Relaxed structures from a DFT study of the aqueous cleavage of the Si-C bond of SiF3-CH(SiH3)2 (a cluster model of SiC or SiCO) by water; 3 further explicit waters

They can include metastable forms and fragments. Learned potentials proposed many of the starting structures.

The reactants' complex (1 C, 3 F, 15 H, 4 O and 3 Si atoms, singlet), relaxed in B3LYP-D4 in a continuum of water:
26
pbc="F F F"
F -2.788 0.463 -1.508
Si -1.372 -0.066 -2.02
F -1.489 -1.655 -2.097
F -1.303 0.402 -3.551
C 0.054 0.547 -1.082
Si 0.034 2.407 -0.722
Si 1.73 0.014 -1.796
O -1.863 -1.301 0.985
O 1.658 -0.28 2.208
O -0.867 0.748 2.512
O 0.657 -2.372 0.731
H -0.01 0.059 -0.093
H 0.073 3.165 -1.997
H 1.236 2.741 0.078
H -1.187 2.784 0.028
H 2.113 0.934 -2.896
H 2.745 0.093 -0.72
H 1.666 -1.367 -2.329
H -2.528 -1.822 1.46
H -1.619 -0.563 1.598
H 2.239 0.252 1.643
H 1.398 -1.057 1.654
H -1.08 0.743 3.457
H 0.077 0.454 2.457
H 0.716 -3.222 1.193
H -0.291 -2.099 0.81

The products' complex (1 C, 3 F, 15 H, 4 O and 3 Si atoms, singlet), relaxed in B3LYP-D4 in a continuum of water:
26
pbc="F F F"
F -1.484 1.431 0.905
Si -0.928 0.813 2.414
F -1.514 2.156 3.145
F -0.338 0.249 3.894
C -0.351 -1.503 -0.843
Si 1.063 -2.205 0.16
Si -0.019 -1.256 -2.668
O 0.645 0.887 1.8
O 1.582 1.739 -0.374
O -1.904 -0.521 2.28
O -0.595 2.197 -1.523
H -1.222 -2.173 -0.735
H 2.26 -1.328 0.068
H 1.447 -3.545 -0.36
H 0.702 -2.357 1.592
H 0.292 -2.554 -3.325
H -1.195 -0.665 -3.356
H 1.145 -0.353 -2.873
H -0.639 -0.53 -0.415
H 1.215 1.368 0.532
H 0.732 1.961 -0.95
H 2.075 1.024 -0.816
H 1.334 0.591 2.414
H -2.425 -0.554 1.464
H -1.126 1.989 -0.724
H -0.751 3.138 -1.707

An intermediate (1 C, 3 F, 15 H, 4 O and 3 Si atoms, singlet), relaxed in B3LYP-D4 in a continuum of water:
26
pbc="F F F"
F 1.193 -0.743 -1.35
Si -0.505 -1.011 -1.64
F -0.073 -1.907 -2.95
F -2.151 -1.188 -2.087
C -0.729 -1.853 0.019
Si -1.139 -0.614 1.366
Si 0.701 -2.957 0.524
O -0.613 3.601 1.2
O 0.74 2.508 -0.713
O 2.608 0.979 0.152
O -0.65 0.669 -1.822
H -1.626 -2.495 -0.045
H -2.381 0.135 1.046
H -0.04 0.366 1.55
H -1.345 -1.312 2.664
H 1.252 -3.723 -0.623
H 0.232 -3.943 1.536
H 1.807 -2.184 1.145
H 0.191 2.923 0.041
H -0.951 2.939 1.825
H 0.164 1.79 -1.17
H 1.523 1.993 -0.294
H -1.402 4.065 0.876
H 2.535 0.793 1.102
H -1.543 0.964 -2.057
H 2.202 0.203 -0.294

An intermediate (1 C, 3 F, 15 H, 4 O and 3 Si atoms, singlet), relaxed in B3LYP-D4 in a continuum of water:
26
pbc="F F F"
F -0.986 0.502 -2.399
Si 0.104 0.829 -1.146
F 0.633 2.154 -1.953
F 1.023 1.347 0.216
C 1.012 -0.794 -1.285
Si 0.201 -2.121 -0.229
Si 2.855 -0.687 -0.944
O -1.368 1.28 2.375
O 1.212 0.603 2.857
O -3.703 0.457 -0.774
O -1.285 0.978 -0.114
H 0.892 -1.158 -2.321
H 0.201 -1.734 1.204
H -1.204 -2.35 -0.653
H 0.942 -3.403 -0.358
H 3.456 0.547 -1.512
H 3.145 -0.722 0.513
H 3.539 -1.853 -1.564
H -1.514 2.202 2.64
H -0.464 1.042 2.713
H 1.297 -0.359 2.947
H 1.345 0.774 1.904
H -4.024 1.01 -1.505
H -3.798 -0.456 -1.092
H -1.278 1.145 0.922
H -2.232 0.766 -0.441

An intermediate (1 C, 3 F, 15 H, 4 O and 3 Si atoms, singlet), relaxed in B3LYP-D4 in a continuum of water:
26
pbc="F F F"
F -2.312 0.394 0.535
Si -0.846 0.016 -0.209
F 0.607 -0.727 -0.624
F -1.582 -0.428 -1.655
C -0.378 1.804 -0.697
Si -1.398 2.482 -2.107
Si 1.447 2.063 -0.987
O -1.311 -1.818 0.408
O 0.7 -3.542 0.871
O 1.709 -1.456 2.366
O -0.074 0.222 1.541
H -0.624 2.451 0.166
H -2.858 2.287 -1.907
H -1.184 3.952 -2.249
H -1.028 1.879 -3.415
H 1.75 3.513 -1.172
H 1.925 1.378 -2.217
H 2.282 1.601 0.153
H 1.174 -3.815 0.069
H -1.912 -1.858 1.17
H 2.605 -1.207 2.09
H 0.455 -4.369 1.319
H -0.57 -2.465 0.575
H 0.645 -0.427 1.859
H -0.714 0.34 2.262
H 1.492 -2.271 1.856
